Relaxed point defects in BaO (Fm-3m)

Each is one defect in a periodic cell, named by the atoms that it adds and removes. Nearby atoms may have rearranged, and its site needn't be the most stable one. Unless it was free, the lattice is the bulk crystal's, which may come from another functional.

One interstitial Li atom (Ba64LiO64, charge +1), relaxed in r2SCAN:
129
Lattice="-11.0879 0 11.0879 0 11.0879 11.0879 -11.0879 11.0879 0" pbc="T T T"
Ba 0.001 -0.001 -0.001
Ba -2.773 2.773 -0.002
O -5.536 5.536 2.734
O -8.323 8.324 2.735
Ba -2.773 -0.001 2.773
Ba -5.538 2.771 2.771
O -2.773 2.774 2.773
Ba 0.002 2.773 2.773
Ba -8.313 5.547 2.776
Ba -2.772 5.538 2.771
Ba -11.089 8.322 2.771
Ba -5.547 8.313 2.776
O -11.087 11.087 2.774
Ba -8.322 11.089 2.771
O -5.536 2.735 5.536
Ba -8.313 2.776 5.546
Ba -2.772 2.771 5.537
Ba -11.083 5.547 5.547
Ba -5.542 5.542 5.542
O -2.734 5.536 5.535
O -11.124 8.324 5.536
Ba -8.317 8.318 5.542
Ba -2.777 8.313 5.546
O -13.884 11.064 5.548
Ba -11.089 11.089 5.538
O -8.324 11.125 5.536
Ba -5.547 11.083 5.547
O -11.064 13.884 5.549
O -8.297 5.561 5.561
O -5.561 8.298 5.561
O -8.323 2.735 8.323
Ba -11.088 2.771 8.321
Ba -5.547 2.776 8.313
O -11.125 5.536 8.324
Ba -8.317 5.542 8.317
Ba -2.777 5.547 8.313
O -5.562 5.562 8.297
O -13.806 8.317 8.317
Ba -11.084 8.313 8.312
O -8.298 8.298 8.298
Ba -5.542 8.318 8.317
O -2.735 8.323 8.323
O -16.631 11.142 8.318
Ba -13.834 11.114 8.315
O -11.093 11.093 8.317
Ba -8.313 11.084 8.313
O -5.537 11.124 8.323
Ba -2.772 11.089 8.321
Ba -11.114 13.834 8.315
O -8.316 13.807 8.317
O -13.854 13.855 8.316
O -11.142 16.631 8.319
Ba -16.491 8.456 8.456
Ba -8.457 16.492 8.456
O -11.087 2.774 11.086
Ba -8.322 2.771 11.088
O -13.884 5.549 11.063
Ba -11.089 5.538 11.088
O -8.324 5.536 11.125
Ba -5.547 5.547 11.083
O -16.63 8.32 11.141
Ba -13.833 8.315 11.114
O -11.093 8.317 11.092
Ba -8.313 8.313 11.083
O -5.536 8.324 11.124
Ba -2.772 8.322 11.088
O -19.4 11.066 11.066
Ba -16.633 11.115 11.115
O -13.863 11.085 11.084
Ba -11.087 11.087 11.087
O -8.317 11.093 11.093
Ba -5.538 11.089 11.088
O -2.774 11.087 11.086
Ba -8.315 13.834 11.114
O -16.631 13.856 11.092
Ba -13.861 13.86 11.087
O -11.085 13.863 11.084
O -5.549 13.884 11.064
O -13.856 16.631 11.092
Ba -11.115 16.633 11.115
O -8.319 16.63 11.141
O -11.066 19.4 11.066
Ba -11.114 8.316 13.833
O -8.318 8.318 13.807
Ba -8.315 11.114 13.833
Ba -16.632 13.834 13.833
O -16.629 16.629 13.806
Ba -13.833 16.632 13.833
O -11.064 5.549 13.884
O -13.855 8.316 13.855
O -16.631 11.092 13.855
Ba -13.861 11.087 13.86
O -11.085 11.085 13.863
O -5.548 11.064 13.883
O -19.399 13.881 13.881
O -13.862 13.862 13.862
Ba -11.087 13.861 13.86
O -8.316 13.855 13.854
Ba -19.391 16.645 13.873
O -11.092 16.631 13.856
Ba -16.645 19.391 13.873
O -13.882 19.399 13.881
Ba -8.456 8.455 16.492
Ba -16.494 16.494 16.493
O -11.141 8.32 16.63
O -13.855 11.092 16.63
Ba -11.115 11.115 16.632
O -8.319 11.141 16.63
O -16.629 13.807 16.629
Ba -13.834 13.834 16.632
Ba -19.391 13.874 16.644
O -11.092 13.856 16.63
Ba -22.162 16.645 16.645
O -13.806 16.629 16.628
Ba -13.873 19.39 16.644
Ba -16.645 22.161 16.645
O -19.228 16.807 16.808
O -16.807 19.229 16.808
Li -18.02 18.02 18.022
O -16.808 16.807 19.229
O -19.226 19.227 19.227
O -11.067 11.066 19.399
Ba -16.644 13.874 19.39
O -13.881 13.881 19.399
Ba -13.873 16.645 19.39
Ba -22.163 19.391 19.391
Ba -19.392 22.162 19.391
Ba -16.646 16.646 22.161
Ba -19.391 19.391 22.162
